Relaxed surfaces of CaHfN2 (R-3m)

Miller indices refer to the conventional cell with roughly a = 3.3 Å, c = 16.8 Å. A slab's termination, or an adsorbate's site, needn't be the most stable one. Unless it was free, the lattice is the bulk crystal's, which may come from another functional.

A (10-17) slab (14 Ca, 14 Hf and 28 N atoms), relaxed in r2SCAN:
56
Lattice="6.5582 0 0 -1.6396 8.6641 0 0 0 27.8274" pbc="T T F"
Ca 4.918 8.188 7.461
N -0.073 6.782 8.198
N 3.353 6.782 8.201
Hf 1.643 5.452 8.57
Hf 4.921 5.325 8.673
N 0.017 3.925 8.848
N 3.261 3.938 8.852
Ca 1.657 2.222 9.284
Ca 4.898 2.183 9.307
N -0.002 0.39 9.744
N 3.283 0.443 10.011
Hf 3.262 7.648 10.18
Hf 0.02 7.655 10.177
N 1.64 6.118 10.525
N 4.921 6.07 10.614
Ca 0.014 4.325 11.218
Ca 3.267 4.327 11.213
N 1.629 2.581 11.794
N 4.93 2.583 11.783
Hf 0.002 1.118 12.128
Hf 3.277 1.087 12.062
N -0.016 8.28 12.357
N 3.294 8.276 12.373
Ca 1.642 6.534 12.981
Ca 4.917 6.541 12.966
N 3.272 4.747 13.603
N 0.007 4.777 13.646
Hf 1.662 3.268 13.92
Hf 4.896 3.271 13.907
N -0.007 1.762 14.181
N 3.286 1.792 14.224
Ca 4.916 0.005 14.847
Ca 0.001 8.662 14.861
N 1.625 6.927 15.455
N 4.934 6.923 15.47
Hf -0.002 5.421 15.7
Hf 3.282 5.452 15.765
N 1.628 3.956 16.045
N 4.929 3.958 16.033
Ca -0.014 2.214 16.609
Ca 3.292 2.212 16.614
N 1.638 0.469 17.214
N 4.918 0.421 17.303
Hf 1.657 7.555 17.648
Hf 4.899 7.548 17.65
N 3.275 6.096 17.817
N 0.002 6.149 18.083
Ca 4.901 4.317 18.544
Ca 1.66 4.356 18.521
N -0.017 2.614 18.979
N 3.297 2.6 18.975
Hf 1.637 1.214 19.154
Hf 4.915 1.087 19.257
N -1.566 8.421 19.63
N 1.566 8.42 19.627
Ca 0 7.015 20.366
